Relaxed structures from a DFT study of an N vacancy near the interface of Al2O3 on GaN(0001)

They can include metastable forms and reference structures, such as a clean host or a free molecule. Learned potentials proposed many of the starting structures, and made any amorphous part.

A periodic cell (Al104Ga150H8N149O158, charge -1), relaxed in HSE06:
569
Lattice="11.037 11.47 0 -11.92 11.47 0 -0.3313 -0.3754 23.6772" pbc="T T T"
N 2.532 4.001 0.047
N -3.612 5.49 0.048
N 0.794 10.077 0.047
N -4.056 16.971 0.037
N 0.355 21.559 0.034
N -0.521 4.776 0.118
N -3.171 13.925 0.113
N 8.301 13.923 0.121
N 2.085 15.47 0.086
N -0.963 16.257 0.127
N 0.33 1.685 0.178
N 4.751 6.271 0.162
N 1.684 7.059 0.249
N -4.514 8.549 0.154
N 6.963 8.558 0.153
N -7.57 9.361 0.182
N 3.904 9.359 0.19
N -5.373 11.637 0.23
N 6.098 11.639 0.246
N -0.103 13.151 0.202
N 4.31 17.732 0.171
N -1.432 7.823 0.3
N -2.321 10.884 0.284
N 9.156 10.893 0.277
N 1.245 18.53 0.256
N -1.872 19.306 0.288
Ga -8.929 10.624 0.736
Ga 4.716 12.948 0.684
Ga -6.753 12.95 0.659
Ga -9.762 13.655 0.665
Ga 1.718 13.658 0.713
Ga -4.557 15.209 0.669
Ga 6.914 15.204 0.686
Ga -7.597 15.937 0.719
Ga -1 3.008 0.781
Ga 1.231 5.236 0.785
Ga -1.893 5.993 0.814
Ga -4.918 6.745 0.776
Ga 3.477 7.568 0.825
Ga 0.345 8.345 0.848
Ga -5.807 9.824 0.828
Ga 5.664 9.824 0.837
Ga 2.545 10.618 0.754
Ga -0.511 11.328 0.806
Ga -1.44 14.477 0.776
Ga 3.872 15.936 0.757
Ga 0.785 16.711 0.807
Ga -2.342 17.476 0.802
Ga -5.363 18.222 0.771
Ga 3.044 19.04 0.82
Ga -0.097 19.828 0.833
Ga -0.952 22.809 0.797
Ga -2.791 9.078 0.89
Ga 8.686 9.087 0.882
Ga -3.614 12.199 0.853
Ga 7.859 12.199 0.862
N -6.727 12.905 2.646
N -9.807 13.641 2.623
N -0.97 2.979 2.728
N 1.244 5.246 2.719
N -4.942 6.781 2.735
N 6.533 6.788 2.729
N -8.935 10.61 2.696
N 2.541 10.614 2.718
N -0.521 11.366 2.747
N 4.743 12.91 2.673
N 1.674 13.667 2.681
N -1.411 14.44 2.726
N -4.51 15.197 2.665
N 6.959 15.195 2.684
N -7.581 15.96 2.666
N 3.868 15.956 2.718
N 0.788 16.73 2.748
N -0.968 22.842 2.736
N -1.851 6.004 2.764
N 3.43 7.554 2.759
N 0.36 8.314 2.781
N -2.753 9.086 2.811
N 8.722 9.093 2.804
N -5.827 9.849 2.761
N 5.642 9.851 2.773
N -3.626 12.159 2.778
N 7.848 12.166 2.788
N -2.306 17.486 2.752
N 2.999 19.026 2.756
N -0.087 19.799 2.766
Ga 2.581 3.946 3.283
Ga -8.482 12.397 3.321
Ga -6.268 14.68 3.312
Ga 5.203 14.683 3.342
Ga 0.358 1.7 3.353
Ga -0.502 4.75 3.418
Ga -3.626 5.495 3.372
Ga 4.761 6.269 3.351
Ga 1.673 7.009 3.421
Ga -1.417 7.795 3.403
Ga -4.519 8.563 3.411
Ga 6.955 8.567 3.409
Ga 3.862 9.34 3.392
Ga -7.607 9.351 3.371
Ga 0.797 10.097 3.414
Ga -2.297 10.878 3.407
Ga 9.18 10.885 3.402
Ga -5.408 11.651 3.364
Ga 6.067 11.652 3.379
Ga 2.991 12.397 3.353
Ga -0.085 13.16 3.367
Ga -3.188 13.952 3.373
Ga 8.298 13.96 3.389
Ga 2.109 15.442 3.367
Ga -0.978 16.218 3.39
Ga -4.08 16.968 3.359
Ga 4.327 17.738 3.363
Ga 1.232 18.513 3.395
Ga -1.863 19.275 3.389
Ga 0.356 21.583 3.397
N 2.639 3.886 5.181
N 0.345 1.697 5.307
N -2.718 2.483 5.346
N -3.616 5.515 5.32
N 4.753 6.287 5.302
N -1.421 7.806 5.346
N 6.961 8.586 5.348
N -7.61 9.342 5.32
N 3.853 9.33 5.344
N 9.18 10.882 5.346
N -5.395 11.64 5.311
N 6.077 11.648 5.328
N -8.477 12.369 5.275
N 2.981 12.396 5.311
N -0.092 13.154 5.323
N -3.171 13.934 5.329
N -6.242 14.673 5.267
N 5.205 14.691 5.302
N 2.097 15.448 5.325
N -0.981 16.217 5.343
N -4.076 16.985 5.311
N 4.321 17.752 5.315
N 1.219 18.509 5.342
N -1.864 19.278 5.338
N 0.338 21.574 5.339
N -0.472 4.764 5.373
N 1.651 6.98 5.367
N -4.514 8.582 5.351
N 0.781 10.087 5.354
N -2.295 10.877 5.352
Ga 6.516 6.792 5.949
Ga -6.728 12.909 5.931
Ga -9.795 13.643 5.927
Ga -7.574 15.946 5.884
Ga 3.874 15.964 5.933
Ga -0.091 -0.075 5.985
Ga -0.938 3.003 6.015
Ga -4.065 3.741 5.963
Ga -1.84 6.017 5.985
Ga -4.942 6.79 5.96
Ga 3.393 7.529 5.99
Ga 0.348 8.287 6.003
Ga -2.735 9.087 5.985
Ga 8.737 9.095 5.974
Ga -5.846 9.865 5.961
Ga 5.62 9.86 5.967
Ga -8.933 10.615 5.966
Ga 2.537 10.615 5.985
Ga -0.529 11.373 6.003
Ga -3.632 12.147 5.968
Ga 7.852 12.163 5.969
Ga 4.743 12.914 5.956
Ga 1.662 13.663 5.981
Ga -1.408 14.427 5.983
Ga -4.506 15.202 5.952
Ga 0.78 16.728 5.989
Ga -2.317 17.495 5.965
Ga 2.99 19.028 5.952
Ga -0.104 19.792 5.983
Ga 1.381 5.119 6.082
N -7.564 15.973 7.827
N -0.092 -0.071 7.937
N -4.075 3.751 7.911
N -1.933 6.066 7.923
N -4.967 6.825 7.903
N 6.509 6.822 7.892
N 3.295 7.51 7.942
N -8.07 7.573 7.9
N 0.294 8.354 7.946
N -2.75 9.117 7.933
N 8.745 9.103 7.923
N -5.866 9.89 7.909
N 5.594 9.872 7.913
N -8.956 10.623 7.913
N 2.515 10.629 7.932
N -3.644 12.149 7.924
N 7.854 12.175 7.92
N -6.746 12.918 7.878
N 4.722 12.924 7.9
N -9.821 13.638 7.886
N 1.647 13.67 7.942
N -1.408 14.428 7.944
N -4.51 15.211 7.904
N 3.861 15.981 7.877
N -2.332 17.5 7.915
N -0.113 19.793 7.936
N -0.913 3.084 7.979
N -0.534 11.39 7.958
N 0.763 16.734 7.96
Ga 2.483 4.066 8.252
Ga -2.708 2.507 8.545
Ga -6.73 6.302 8.494
Ga 4.717 6.296 8.473
Ga -4.526 8.627 8.524
Ga 6.955 8.619 8.512
Ga 3.806 9.319 8.543
Ga -7.631 9.364 8.537
Ga 6.063 11.676 8.548
Ga -3.192 13.931 8.54
Ga -6.3 14.699 8.498
Ga 5.188 14.705 8.51
Ga 2.118 15.45 8.545
Ga -4.105 17.007 8.549
Ga 0.339 1.716 8.595
Ga -3.661 5.541 8.57
Ga -1.453 7.818 8.596
Ga -10.706 10.103 8.596
Ga 0.771 10.091 8.623
Ga -2.301 10.893 8.588
Ga 9.183 10.898 8.572
Ga -5.427 11.679 8.564
Ga -8.501 12.407 8.554
Ga 2.973 12.396 8.59
Ga -0.102 13.146 8.636
Ga -1.032 16.227 8.575
Ga 1.217 18.534 8.57
Ga -1.874 19.27 8.578
Ga -0.5 4.983 8.692
Ga 1.436 6.939 8.676
N 2.532 4.03 10.339
N -6.724 6.328 10.419
N 4.759 6.34 10.399
N 6.974 8.675 10.444
N -6.327 14.731 10.434
N 5.175 14.733 10.437
N -2.758 2.464 10.48
N -3.7 5.552 10.536
N -4.521 8.687 10.458
N -7.649 9.383 10.476
N 3.837 9.391 10.481
N -2.286 10.905 10.54
N 9.202 10.895 10.519
N -5.472 11.742 10.524
N 6.035 11.727 10.492
N -8.542 12.41 10.511
N 2.941 12.404 10.547
N -3.202 13.941 10.477
N 2.141 15.454 10.506
N -4.128 17.013 10.514
N -1.87 19.233 10.534
N 0.309 1.649 10.589
N -1.442 7.775 10.558
N -10.698 10.03 10.561
N 0.779 10.037 10.591
N -0.114 13.118 10.637
N -1.062 16.224 10.55
N 1.234 18.509 10.554
N -0.68 4.758 10.674
N 1.681 7.073 10.672
Ga 4.308 4.576 11.002
Ga 1.177 5.24 10.986
Ga 5.614 9.934 11.046
Ga -4.56 15.203 11.035
Ga 0.764 16.696 10.998
Ga 2.088 2.263 11.071
Ga -4.1 3.73 11.058
Ga -4.996 6.888 11.076
Ga 6.485 6.88 11.062
Ga -8.013 7.597 11.085
Ga 3.472 7.608 11.092
Ga -2.734 9.126 11.106
Ga 8.756 9.122 11.084
Ga -5.88 9.939 11.078
Ga -1.466 14.411 11.141
Ga 3.919 16.033 11.074
Ga -1.03 2.937 11.155
Ga -8.964 10.628 11.184
Ga 2.52 10.619 11.216
Ga -3.667 12.161 11.173
Ga 7.824 12.154 11.162
Ga -6.829 13.016 11.181
Ga 4.697 12.994 11.159
Ga 1.666 13.693 11.209
Ga -0.122 19.72 11.239
Ga -1.988 6.045 11.314
Ga 0.305 8.26 11.29
Ga -12.002 11.292 11.274
Ga -0.529 11.279 11.312
Ga -2.406 17.5 11.26
H -3.636 12.136 12.714
H 7.866 12.109 12.703
O 1.126 4.996 12.839
O -4.927 7.41 12.841
O 6.588 7.403 12.827
O 0.641 16.515 12.831
O 1.867 2.425 12.929
O -7.625 7.507 12.89
O 3.914 7.547 12.887
O -2.435 8.975 12.937
O -6.199 10.008 12.891
O 5.338 10.027 12.867
O 4.366 13.385 12.94
O -4.63 14.849 12.863
O 6.873 14.839 12.882
O 4.303 16.239 12.928
O -7.181 16.269 12.87
O -2.845 20.449 12.918
O -7.251 13.488 12.985
O -1.059 2.963 13.113
O -0.257 10.69 13.109
O -8.945 10.827 13.064
O 2.548 10.834 13.11
O 1.387 13.951 13.052
O -1.544 14.491 13.078
O -2.89 17.618 13.13
O -0.702 22.198 13.08
O -2.491 6.158 13.167
O 0.179 7.836 13.187
O -0.222 19.339 13.154
Al -3.776 19.156 13.65
Al 0.587 3.516 13.736
Al -3.372 7.691 13.679
Al -6.314 14.833 13.739
Al 5.149 14.766 13.745
Al -6.218 8.396 13.809
Al 5.307 8.415 13.796
Al 0.051 15.075 13.785
Al -2.741 2.918 13.889
Al 4.046 6.097 13.887
Al 0.842 6.359 13.916
Al 4.171 10.925 13.93
Al -3.218 14.383 13.887
Al 3.571 17.543 13.918
Al 0.385 17.863 13.93
Al -7.37 10.901 13.978
Al -0.929 9.184 14.089
Al -1.352 20.695 14.056
Al -10.355 11.142 14.276
Al 1.121 11.088 14.333
Al -8.914 13.826 14.322
Al 2.365 13.866 14.548
O 2.445 6.211 14.727
O -3.249 12.808 14.747
O 6.982 8.632 14.844
O 8.21 12.82 14.764
O -0.737 16.72 14.823
O 1.968 17.674 14.767
O -0.284 5.292 14.859
Al -2.136 5.764 14.927
O -4.545 8.636 14.866
Al -2.586 17.224 14.909
O -7.264 9.42 14.99
O 4.286 9.455 14.971
O -6.353 11.94 14.987
O 5.087 11.962 15.019
O 3.655 15.048 15.009
O -7.752 15.086 14.982
O -6.415 6.866 15.061
O 5.084 6.875 15.063
O -1.89 7.651 15.128
O -8.798 12.184 15.14
O -2.271 19.11 15.101
O 0.454 0.782 15.185
O -2.533 4.055 15.172
O 0.686 9.568 15.249
O -2.05 10.247 15.219
O 9.459 10.287 15.218
O -0.017 12.227 15.191
O 2.598 12.22 15.238
O -5.235 14.45 15.204
O 6.19 14.464 15.235
O -2.944 15.505 15.176
O 0.27 21.106 15.218
O 1.476 3.097 15.251
Al -1.772 11.964 15.37
Al 9.734 12.02 15.359
O 0.875 14.612 15.367
Al -4.878 12.647 15.579
Al 6.579 12.66 15.587
O -3.962 5.969 15.713
O -4.395 17.422 15.658
Al -3.531 9.648 15.937
Al 7.984 9.651 15.924
Al -5.008 7.337 16.132
Al 6.51 7.339 16.114
Al -4.03 4.241 16.286
Al -4.456 15.698 16.287
Al 2.483 6.535 16.458
O 7.246 11.088 16.541
Al -7.396 12.319 16.48
Al 4.057 12.322 16.503
Al 1.961 17.951 16.519
Al 0.703 2.059 16.586
Al -0.109 5.205 16.644
O -4.212 11.11 16.554
Al 0.176 13.42 16.643
Al -0.617 16.509 16.623
Al -7.436 9.155 16.678
Al 4.109 9.194 16.657
Al -7.594 15.435 16.709
Al 3.901 15.424 16.734
O -1.107 1.589 16.773
O 0.77 6.713 16.813
O 2.665 8.232 16.832
O -1.595 12.897 16.845
O -8.925 8.213 16.853
Al 0.941 8.902 16.873
O 0.3 17.916 16.938
Al 0.531 20.605 16.879
O -1.727 5.86 16.982
Al -1.927 7.634 17.043
O -2.197 17.296 16.953
Al -2.293 19.081 17.018
O -3.561 8.307 17.107
O 7.987 8.292 17.072
O -5.761 12.915 17.191
O 5.717 12.916 17.209
O -8.097 13.835 17.274
O 3.375 13.836 17.303
O 3.2 5.223 17.39
O -6.185 8.046 17.359
O 5.359 8.083 17.352
O -6.01 15.987 17.357
O 5.473 15.981 17.387
O 2.793 16.685 17.42
O -1.144 20.374 17.43
O 0.187 3.687 17.459
O -0.765 8.901 17.454
O -7.501 10.763 17.453
O 3.999 10.772 17.477
O -0.483 15.005 17.517
O -2.968 3.841 17.763
O -3.414 15.289 17.769
Al -1.967 2.45 18.003
Al -2.344 13.935 18.025
Al -4.766 11.847 18.071
Al 6.694 11.813 18.058
O -10.408 12.904 18.117
O 1.067 12.851 18.123
O 1.523 9.791 18.456
O -9.927 9.878 18.464
Al -2.418 5.365 18.707
O 8.064 12.626 18.716
Al -2.858 16.831 18.692
O -3.42 12.662 18.758
O -1.816 7.213 19.034
Al -8.599 13.8 18.969
Al 2.844 13.781 18.984
O -2.218 18.689 18.99
Al -6.419 7.679 19.077
Al 5.074 7.691 19.059
Al -1.206 9.319 19.131
Al -1.638 20.792 19.107
O -5.57 10.802 19.242
Al 1.095 11.409 19.18
Al -10.383 11.476 19.191
Al -6.026 16.112 19.182
Al 5.443 16.103 19.211
Al 0.335 3.489 19.328
O 5.916 10.793 19.26
O -0.631 11.026 19.322
O 1.683 15.146 19.349
O -1.069 22.516 19.286
O -0.92 2.233 19.436
O 2.169 3.684 19.381
O -0.764 4.967 19.428
Al 2.927 5.338 19.366
O -6.835 6.011 19.434
O 4.647 6.019 19.391
O 1.65 6.642 19.438
O -7.743 8.822 19.415
O 3.745 8.816 19.436
O -2.796 10.13 19.387
O 8.695 10.124 19.372
Al -7.387 10.66 19.35
Al 4.097 10.65 19.372
Al -0.139 14.941 19.394
Al 2.482 16.788 19.379
O -1.361 13.67 19.515
O -1.215 16.432 19.451
O 1.236 18.12 19.473
O -8.524 12.079 19.591
O 2.942 12.056 19.601
Al 1.494 19.929 19.642
O -3.947 5.191 19.716
Al 1.933 8.443 19.654
Al -2.061 11.977 19.688
Al 9.43 11.993 19.672
O -7.091 14.742 19.667
O 4.356 14.74 19.689
O -4.385 16.679 19.699
Al -0.223 6.67 19.835
Al -0.637 18.139 19.804
O -4.994 8.106 19.944
O 6.496 8.102 19.944
Al -4.372 9.694 19.872
Al 7.124 9.686 19.872
O 0.097 8.493 20.101
O -0.329 19.982 20.067
O -10.342 11.199 21.124
O 1.142 11.16 21.136
O 0.534 3.623 21.284
O 3.049 5.158 21.292
O -7.502 10.621 21.311
O 3.976 10.619 21.332
O -5.173 13.573 21.34
O 0.094 15.103 21.316
O 2.604 16.596 21.308
O -2.6 12.1 21.421
O 8.886 12.115 21.4
O 6.29 13.564 21.353
O 2.037 8.633 21.473
O -9.444 8.664 21.463
O -8.503 13.757 21.537
O 5.362 16.239 21.541
O -6.114 16.253 21.528
O -2.517 3.85 21.585
O -0.714 6.302 21.563
O -4.245 9.758 21.642
O 7.252 9.76 21.638
O 2.951 13.743 21.552
Al -6.668 14.416 21.552
Al 4.794 14.409 21.566
O -2.955 15.336 21.587
Al -4.318 16.605 21.65
O -1.138 17.796 21.551
Al -3.878 5.124 21.661
O -3.468 6.916 21.733
O -6.657 7.64 21.742
O 4.833 7.646 21.742
Al -8.752 11.929 21.664
Al 2.711 11.913 21.682
O -3.897 18.396 21.725
O -1.884 20.74 21.741
Al 2.24 3.648 21.825
O -1.458 9.253 21.758
Al 0.474 9.577 21.777
Al 0.038 21.074 21.765
Al -0.869 4.503 21.916
Al -4.852 8.068 21.894
Al 6.633 8.073 21.895
Al -3.566 13.609 21.905
Al 7.899 13.607 21.917
Al 1.792 15.107 21.875
Al -1.312 15.999 21.921
Al 4.481 5.903 21.985
Al -7.818 9.007 22.005
Al 3.66 8.999 22.012
Al 4.035 17.362 21.986
Al -2.717 10.473 22.142
Al 8.773 10.486 22.135
Al -2.289 19.002 22.14
Al -1.859 7.517 22.153
H -0.046 1.29 22.837
H 1.352 6.722 22.909
H -5.661 11.224 22.889
H 5.801 11.231 22.905
H -0.457 12.754 22.861
H 0.908 18.18 22.916
N -8.819 11.974 23.631
N -6.648 14.33 23.633
N 2.649 11.974 23.66
N 4.817 14.33 23.659
